Relaxed structures from a DFT study of CCCCC adsorbed on Si-terminated NbSi2(10-12)

They can include metastable forms and reference structures, such as a clean host or a free molecule. Learned potentials proposed many of the starting structures, and made any amorphous part.

A slab (C5Nb27Si60), relaxed in rev-vdW-DF2 with the first 45 atoms held:
92
Lattice="14.3393 0 0 -4.658 10.7008 0 0 0 22.5" pbc="T T F"
Si 10.837 1.617 6
Si 6.56 2.243 6.037
Si -0.275 5.184 6
Si 9.787 5.81 6.037
Si 2.952 8.751 6
Si -1.325 9.377 6.037
Si 13.782 0.504 6.487
Si 2.67 4.071 6.487
Si 5.897 7.638 6.487
Nb 8.364 0.541 6.881
Si 4.105 1.081 6.863
Nb 11.592 4.108 6.881
Si 7.332 4.648 6.863
Nb 0.479 7.674 6.881
Si 10.559 8.215 6.863
Nb 0.284 2.986 7.313
Nb 3.511 6.553 7.313
Nb 6.738 10.12 7.313
Nb 1.702 0.082 7.744
Nb 4.929 3.648 7.744
Nb 8.156 7.215 7.744
Si 9.119 3.031 7.763
Si -1.993 6.598 7.763
Si 1.234 10.165 7.763
Si 12.238 1.901 8.138
Si 1.126 5.468 8.138
Si 4.353 9.035 8.138
Si 6.803 2.023 8.588
Si 2.526 2.649 8.626
Si 10.03 5.59 8.588
Si 5.753 6.216 8.626
Si -1.082 9.157 8.588
Si 8.981 9.783 8.626
Si 9.748 0.911 9.076
Si -1.364 4.478 9.076
Si 1.863 8.045 9.076
Nb 4.331 0.947 9.47
Si 0.071 1.487 9.451
Nb 7.558 4.514 9.47
Si 3.298 5.054 9.451
Nb 10.785 8.081 9.47
Si 6.525 8.621 9.451
Nb 10.589 3.393 9.901
Nb -0.523 6.96 9.901
Nb 2.704 10.526 9.901
Nb 12.01 0.5 10.317
Si 5.052 3.427 10.276
Nb 0.88 4.06 10.298
Si 8.323 7.004 10.335
Nb 4.12 7.617 10.327
Si -2.787 10.565 10.335
Si 8.253 2.265 10.695
Si 11.438 5.87 10.71
Si 0.325 9.431 10.715
Si 12.826 3.049 11.158
Si 6.01 6.037 11.163
Si 1.718 6.611 11.208
Si 4.961 10.177 11.171
Si 2.715 2.452 11.283
Si 9.192 9.567 11.255
Si 5.672 1.329 11.673
Si 8.932 4.922 11.718
Si -2.188 8.476 11.735
Nb 3.525 4.904 12.006
Nb 0.303 1.389 12.052
Nb 6.761 8.5 12.059
Si 10.408 1.958 12.21
Si -0.702 5.473 12.165
Si 2.525 9.064 12.207
Nb 6.594 3.771 12.264
Nb 9.81 7.339 12.444
Nb 3.355 0.217 12.454
Si 12.272 0.348 12.935
Nb 7.92 0.949 12.919
Nb 11.183 4.489 12.878
Nb 0.101 8.008 12.864
Si 1.081 3.934 12.956
Si 4.449 7.769 13.021
Si -3.719 9.779 13.246
Si 7.247 6.158 13.378
Si 4.489 2.733 13.573
Si 13.046 2.88 13.577
Si -2.173 6.873 13.625
Si 5.28 10.173 13.616
Si 1.009 10.431 13.627
Si 1.85 6.209 13.726
Si 9.007 3.463 13.78
C 3.765 6.241 13.896
C 4.606 5.142 13.99
C 7.374 2.693 14.166
C 5.999 4.856 14.255
C 6.171 3.405 14.407

A slab (C5Nb27Si60), relaxed in rev-vdW-DF2 with the first 45 atoms held:
92
Lattice="14.3393 0 0 -4.658 10.7008 0 0 0 22.5" pbc="T T F"
Si 10.837 1.617 6
Si 6.56 2.243 6.037
Si -0.275 5.184 6
Si 9.787 5.81 6.037
Si 2.952 8.751 6
Si -1.325 9.377 6.037
Si 13.782 0.504 6.487
Si 2.67 4.071 6.487
Si 5.897 7.638 6.487
Nb 8.364 0.541 6.881
Si 4.105 1.081 6.863
Nb 11.592 4.108 6.881
Si 7.332 4.648 6.863
Nb 0.479 7.674 6.881
Si 10.559 8.215 6.863
Nb 0.284 2.986 7.313
Nb 3.511 6.553 7.313
Nb 6.738 10.12 7.313
Nb 1.702 0.082 7.744
Nb 4.929 3.648 7.744
Nb 8.156 7.215 7.744
Si 9.119 3.031 7.763
Si -1.993 6.598 7.763
Si 1.234 10.165 7.763
Si 12.238 1.901 8.138
Si 1.126 5.468 8.138
Si 4.353 9.035 8.138
Si 6.803 2.023 8.588
Si 2.526 2.649 8.626
Si 10.03 5.59 8.588
Si 5.753 6.216 8.626
Si -1.082 9.157 8.588
Si 8.981 9.783 8.626
Si 9.748 0.911 9.076
Si -1.364 4.478 9.076
Si 1.863 8.045 9.076
Nb 4.331 0.947 9.47
Si 0.071 1.487 9.451
Nb 7.558 4.514 9.47
Si 3.298 5.054 9.451
Nb 10.785 8.081 9.47
Si 6.525 8.621 9.451
Nb 10.589 3.393 9.901
Nb -0.523 6.96 9.901
Nb 2.704 10.526 9.901
Nb 11.998 0.503 10.31
Si 5.074 3.435 10.305
Nb 0.885 4.06 10.329
Si 8.322 7.003 10.315
Nb 4.136 7.63 10.325
Si -2.807 10.556 10.303
Si 8.227 2.288 10.706
Si 11.452 5.847 10.699
Si 0.343 9.425 10.694
Si 2.714 2.419 11.22
Si 12.823 3.064 11.185
Si 1.728 6.606 11.206
Si 9.153 9.566 11.249
Si 4.942 10.207 11.17
Si 6.028 6.022 11.252
Si 5.719 1.296 11.674
Si 8.937 4.867 11.674
Si -2.156 8.441 11.707
Nb 0.306 1.378 12.034
Nb 3.608 4.955 12.03
Nb 6.725 8.523 12.06
Si 10.438 1.912 12.193
Si -0.683 5.478 12.234
Si 2.535 9.121 12.176
Nb 3.349 0.142 12.368
Nb 9.858 7.34 12.357
Nb 6.496 3.749 12.476
Nb 0.11 8.025 12.848
Si 12.277 0.279 12.928
Nb 7.951 0.959 12.883
Nb 11.156 4.456 12.877
Si 0.89 3.798 13.034
Si 4.261 7.566 12.971
Si -3.694 9.754 13.186
Si 4.051 2.401 13.28
Si 7.651 6.443 13.28
Si 12.855 2.671 13.606
Si -2.182 6.865 13.622
Si 5.038 9.944 13.599
Si 1.024 10.451 13.642
Si 8.762 3.475 13.793
Si 2.063 6.535 13.762
C 2.29 4.665 13.956
C 3.527 3.979 14.139
C 4.829 4.568 14.121
C 7.377 4.901 14.302
C 6.063 4.7 14.531

A slab (C5Nb27Si60), relaxed in rev-vdW-DF2 with the first 45 atoms held:
92
Lattice="14.3393 0 0 -4.658 10.7008 0 0 0 22.5" pbc="T T F"
Si 10.837 1.617 6
Si 6.56 2.243 6.037
Si -0.275 5.184 6
Si 9.787 5.81 6.037
Si 2.952 8.751 6
Si -1.325 9.377 6.037
Si 13.782 0.504 6.487
Si 2.67 4.071 6.487
Si 5.897 7.638 6.487
Nb 8.364 0.541 6.881
Si 4.105 1.081 6.863
Nb 11.592 4.108 6.881
Si 7.332 4.648 6.863
Nb 0.479 7.674 6.881
Si 10.559 8.215 6.863
Nb 0.284 2.986 7.313
Nb 3.511 6.553 7.313
Nb 6.738 10.12 7.313
Nb 1.702 0.082 7.744
Nb 4.929 3.648 7.744
Nb 8.156 7.215 7.744
Si 9.119 3.031 7.763
Si -1.993 6.598 7.763
Si 1.234 10.165 7.763
Si 12.238 1.901 8.138
Si 1.126 5.468 8.138
Si 4.353 9.035 8.138
Si 6.803 2.023 8.588
Si 2.526 2.649 8.626
Si 10.03 5.59 8.588
Si 5.753 6.216 8.626
Si -1.082 9.157 8.588
Si 8.981 9.783 8.626
Si 9.748 0.911 9.076
Si -1.364 4.478 9.076
Si 1.863 8.045 9.076
Nb 4.331 0.947 9.47
Si 0.071 1.487 9.451
Nb 7.558 4.514 9.47
Si 3.298 5.054 9.451
Nb 10.785 8.081 9.47
Si 6.525 8.621 9.451
Nb 10.589 3.393 9.901
Nb -0.523 6.96 9.901
Nb 2.704 10.526 9.901
Nb 12.007 0.479 10.337
Si 5.101 3.437 10.345
Nb 0.896 4.067 10.302
Si 8.278 6.967 10.283
Nb 4.108 7.626 10.293
Si -2.769 10.568 10.331
Si 11.463 5.843 10.722
Si 0.329 9.437 10.717
Si 8.228 2.296 10.75
Si 9.269 9.632 11.138
Si 12.831 3.052 11.177
Si 1.719 6.63 11.168
Si 4.962 10.153 11.242
Si 2.743 2.438 11.252
Si 5.968 6.033 11.27
Si 8.921 4.882 11.605
Si 5.736 1.355 11.753
Si -2.21 8.488 11.759
Nb 6.827 8.494 11.946
Nb 0.305 1.411 12.046
Nb 3.533 4.962 12.054
Si -0.677 5.494 12.207
Si 2.536 9.013 12.158
Si 10.513 1.869 12.284
Nb 9.795 7.375 12.288
Nb 3.36 0.21 12.447
Nb 6.572 3.822 12.477
Nb 8.039 0.81 12.889
Si 1.152 3.9 12.914
Nb 11.097 4.552 12.948
Si 4.338 7.483 12.941
Nb 0.058 8.049 12.882
Si 12.431 0.396 13.042
Si 4.167 2.655 13.238
Si -3.795 9.908 13.322
Si -1.27 2.981 13.62
Si 8.899 3.217 13.553
Si 1.829 6.348 13.588
Si 1.073 10.407 13.613
Si -2.222 6.969 13.796
Si 5.255 9.639 13.815
Si 7.832 6.347 13.888
C 7.183 9.511 13.905
C 9.725 6.073 14.134
C 8.1 8.362 14.083
C 9.575 8.542 14.26
C 10.362 7.336 14.453

A slab (C5Nb27Si60), relaxed in rev-vdW-DF2 with the first 45 atoms held:
92
Lattice="14.3393 0 0 -4.658 10.7008 0 0 0 22.5" pbc="T T F"
Si 10.837 1.617 6
Si 6.56 2.243 6.037
Si -0.275 5.184 6
Si 9.787 5.81 6.037
Si 2.952 8.751 6
Si -1.325 9.377 6.037
Si 13.782 0.504 6.487
Si 2.67 4.071 6.487
Si 5.897 7.638 6.487
Nb 8.364 0.541 6.881
Si 4.105 1.081 6.863
Nb 11.592 4.108 6.881
Si 7.332 4.648 6.863
Nb 0.479 7.674 6.881
Si 10.559 8.215 6.863
Nb 0.284 2.986 7.313
Nb 3.511 6.553 7.313
Nb 6.738 10.12 7.313
Nb 1.702 0.082 7.744
Nb 4.929 3.648 7.744
Nb 8.156 7.215 7.744
Si 9.119 3.031 7.763
Si -1.993 6.598 7.763
Si 1.234 10.165 7.763
Si 12.238 1.901 8.138
Si 1.126 5.468 8.138
Si 4.353 9.035 8.138
Si 6.803 2.023 8.588
Si 2.526 2.649 8.626
Si 10.03 5.59 8.588
Si 5.753 6.216 8.626
Si -1.082 9.157 8.588
Si 8.981 9.783 8.626
Si 9.748 0.911 9.076
Si -1.364 4.478 9.076
Si 1.863 8.045 9.076
Nb 4.331 0.947 9.47
Si 0.071 1.487 9.451
Nb 7.558 4.514 9.47
Si 3.298 5.054 9.451
Nb 10.785 8.081 9.47
Si 6.525 8.621 9.451
Nb 10.589 3.393 9.901
Nb -0.523 6.96 9.901
Nb 2.704 10.526 9.901
Nb 12.006 0.484 10.311
Si 5.093 3.422 10.345
Si 8.333 7.012 10.329
Nb 4.113 7.62 10.338
Si -2.803 10.565 10.312
Nb 0.883 4.058 10.352
Si 8.252 2.259 10.697
Si 11.463 5.873 10.711
Si 0.32 9.446 10.692
Si 6.011 6.01 11.071
Si 2.74 2.419 11.226
Si 12.839 3.043 11.172
Si 4.954 10.165 11.182
Si 1.692 6.66 11.264
Si 9.153 9.534 11.261
Si 9.011 4.848 11.585
Si 5.723 1.342 11.687
Si -2.183 8.471 11.698
Nb 0.28 1.348 12.027
Nb 3.565 4.962 11.973
Nb 6.706 8.379 12.097
Si 10.458 1.914 12.197
Si -0.673 5.462 12.167
Si 2.465 9.107 12.24
Nb 3.349 0.211 12.39
Nb 9.874 7.324 12.387
Nb 6.487 3.887 12.53
Si 12.26 0.254 12.928
Nb 7.961 0.942 12.89
Nb 11.204 4.425 12.872
Nb 0.036 8.068 12.85
C 6.457 6.198 13.014
Si 1.059 3.639 13.104
Si 4.301 7.806 13.071
Si -3.692 9.748 13.204
Si 4.123 2.655 13.384
C 5.331 5.461 13.541
Si 12.885 2.656 13.598
Si -2.172 6.857 13.608
Si 5.255 10.118 13.622
Si 0.995 10.504 13.649
Si 8.867 3.349 13.688
Si 8.184 5.855 13.671
C 2.8 3.921 13.875
C 4.134 6.093 13.929
Si 1.263 6.196 13.878
C 2.905 5.34 14.126
